Relaxed surfaces of HgPb2F6 (Cmce)

Miller indices refer to the conventional cell with roughly a = 5.6 Å, b = 17.6 Å, c = 5.7 Å. A slab's termination, or an adsorbate's site, needn't be the most stable one. Unless it was free, the lattice is the bulk crystal's, which may come from another functional.

A (130) slab (36 F, 6 Hg and 12 Pb atoms), relaxed in r2SCAN with the first 18 atoms held:
54
Lattice="5.5432 0 0 0 12.3346 0 0 0 25.4588" pbc="T T F"
F 3.142 7.738 11.286
F 4.157 1.93 11.601
F 1.386 1.974 11.639
Pb 0.064 4.016 11.626
Hg 0 0 11.71
Pb 5.479 8.319 11.794
F 1.386 10.404 11.82
F 4.157 10.361 11.782
F 2.401 4.596 12.135
F 5.172 5.953 13.324
F 4.157 0.145 13.638
F 1.386 0.188 13.677
Pb 2.707 2.23 13.664
Hg 2.772 10.549 13.748
Pb 2.836 6.533 13.832
F 4.157 8.575 13.82
F 1.386 8.619 13.858
F 0.371 2.81 14.173
F 4.264 5.478 7.478
F 1.428 5.605 7.469
F 3.446 10.908 7.508
F 1.187 2.002 7.575
F 4.073 1.684 7.65
Hg 5.496 3.723 7.654
Pb 0.141 7.526 7.709
Pb 5.372 12.184 7.689
F 2.301 8.015 8.352
F 5.185 9.264 9.351
Pb 2.761 5.808 9.5
Hg 2.737 1.846 9.601
F 4.1 3.742 9.605
F 1.365 3.826 9.64
F 1.392 12.312 9.606
F 0.154 6.51 9.745
Pb 2.879 10.088 9.657
F 4.257 12.224 9.702
F 2.926 4.038 15.714
Pb 0.108 0.461 15.802
F 4.137 6.723 15.819
F 1.485 10.66 15.756
F 1.328 6.807 15.854
Hg 5.508 8.703 15.858
F 4.163 10.572 15.853
Pb 5.532 4.741 15.959
F 2.414 1.285 16.108
F 5.073 2.534 17.107
Pb 2.912 3.023 17.75
Hg 2.724 6.826 17.805
F 1.302 8.865 17.809
Pb 2.601 10.7 17.769
F 3.959 8.547 17.884
F 4.2 4.944 17.989
F 1.492 5.071 17.981
F 0.674 11.976 17.951
